Relaxed crystal structures

CsWNSe2 (Pbcm), relaxed in r2SCAN+rVV10:
{"group": "Pbcm", "cell": {"a": 6.808, "b": 13.9, "c": 6.182}, "sites": [["Cs", "4d", 0.8695, 0.3958, 0.25], ["W", "4d", 0.4797, 0.1825, 0.25], ["Se", "4d", 0.1425, 0.1599, 0.25], ["Se", "4d", 0.6372, 0.0353, 0.25], ["N", "4c", 0.5448, 0.25, 0]]}

Cs2LiW2NSe6 (P-421m), relaxed in r2SCAN+rVV10:
{"group": "P-42_1m", "cell": {"a": 10.416, "c": 7.395}, "sites": [["Cs", "4e", 0.3466, 0.1534, 0.5199], ["Li", "2a", 0, 0, 0], ["W", "4e", 0.1231, 0.3769, 0.9153], ["N", "2c", 0.5, 0, 0.1311], ["Se", "4e", 0.1482, 0.3518, 0.2218], ["Se", "8f", 0.0587, 0.1846, 0.7812]]}

CsLiWSe4 (I-4), relaxed in r2SCAN+rVV10:
{"group": "I-4", "cell": {"a": 8.46, "c": 6.038}, "sites": [["W", "2a", 0, 0, 0], ["Li", "2b", 0, 0, 0.5], ["Cs", "2c", 0, 0.5, 0.25], ["Se", "8g", 0.199, 0.1048, 0.2207]]}

Mg3W4Se8Br6 (P312), relaxed in r2SCAN+rVV10:
{"group": "P312", "cell": {"a": 6.603, "c": 13.472}, "sites": [["W", "1a", 0, 0, 0], ["W", "3j", 0.5002, 0.4998, 0], ["Se", "2i", "2/3", "1/3", 0.124], ["Se", "6l", 0.1673, 0.3334, 0.1235], ["Mg", "1b", 0, 0, 0.5], ["Mg", "1d", "1/3", "2/3", 0.5], ["Mg", "1f", "2/3", "1/3", 0.5], ["Br", "6l", 0.3343, 0.0009, 0.3885]]}

Mg3W4Se4S4Cl6 (P3), relaxed in r2SCAN+rVV10:
{"group": "P3", "cell": {"a": 6.417, "c": 12.813}, "sites": [["W", "1a", 0, 0, 0], ["W", "3d", 0.5001, 0.4998, 0.0003], ["Se", "1c", "2/3", "1/3", 0.1355], ["S", "3d", 0.1672, 0.3335, 0.1195], ["S", "1c", "2/3", "1/3", 0.8816], ["Se", "3d", 0.1659, 0.3333, 0.8664], ["Mg", "1a", 0, 0, 0.4915], ["Mg", "1b", "1/3", "2/3", 0.4915], ["Mg", "1c", "2/3", "1/3", 0.4914], ["Cl", "3d", 0.3337, 0.0004, 0.3879], ["Cl", "3d", 0.6666, 0.0011, 0.5961]]}

WSeCl4 (I4), relaxed in r2SCAN+rVV10:
{"group": "I4", "cell": {"a": 7.562, "c": 5.841}, "sites": [["W", "2a", 0, 0, 0], ["Se", "2a", 0, 0, 0.3788], ["Cl", "8c", 0.285, 0.0688, 0.9037]]}

Mg3W4Se4S4Cl6 (P-3), relaxed in r2SCAN+rVV10:
{"group": "P-3", "cell": {"a": 6.419, "c": 24.876}, "sites": [["W", "2d", "2/3", "1/3", 0.1276], ["W", "6g", 0.1667, 0.8333, 0.1275], ["Se", "2d", "1/3", "2/3", 0.058], ["S", "6g", 0.8336, 0.6672, 0.066], ["S", "2d", "1/3", "2/3", 0.1882], ["Se", "6g", 0.8331, 0.6663, 0.1965], ["Cl", "2c", 0, 0, 0.3313], ["Cl", "2d", "1/3", "2/3", 0.3314], ["Cl", "2d", "2/3", "1/3", 0.3313], ["Mg", "6g", 0.0002, 0.3336, 0.3849], ["Cl", "6g", 0.3333, 0.3331, 0.4385]]}

Mg3W4Se4S4Cl6 (P1), relaxed in r2SCAN+rVV10:
{"group": "P1", "cell": {"a": 6.424, "b": 6.412, "c": 12.736, "alpha": 91.02, "beta": 87.63, "gamma": 120.06}, "sites": [["W", "1a", 0, 0, 0], ["W", "1a", 0.5003, -0.0003, 0.0002], ["W", "1a", 0.0005, 0.5003, 0.0005], ["W", "1a", 0.4997, 0.4994, 0.0006], ["Se", "1a", 0.1546, 0.3323, 0.1358], ["Se", "1a", 0.656, 0.3324, 0.1359], ["S", "1a", 0.1568, 0.8331, 0.1198], ["S", "1a", 0.6563, 0.8315, 0.1198], ["S", "1a", 0.177, 0.3342, 0.8804], ["S", "1a", 0.6772, 0.3341, 0.8813], ["Se", "1a", 0.1788, 0.8349, 0.8647], ["Se", "1a", 0.6784, 0.8341, 0.8648], ["Mg", "1a", 0.0413, 0.3329, 0.5005], ["Mg", "1a", 0.3753, -0.0007, 0.5], ["Mg", "1a", 0.709, 0.6666, 0.5001], ["Cl", "1a", 0.3838, 0.334, 0.3959], ["Cl", "1a", 0.7182, 0.0012, 0.3951], ["Cl", "1a", 0.0506, 0.6661, 0.3951], ["Cl", "1a", 0.0331, -0.001, 0.6052], ["Cl", "1a", 0.3662, 0.6654, 0.6052], ["Cl", "1a", 0.6993, 0.332, 0.6047]]}
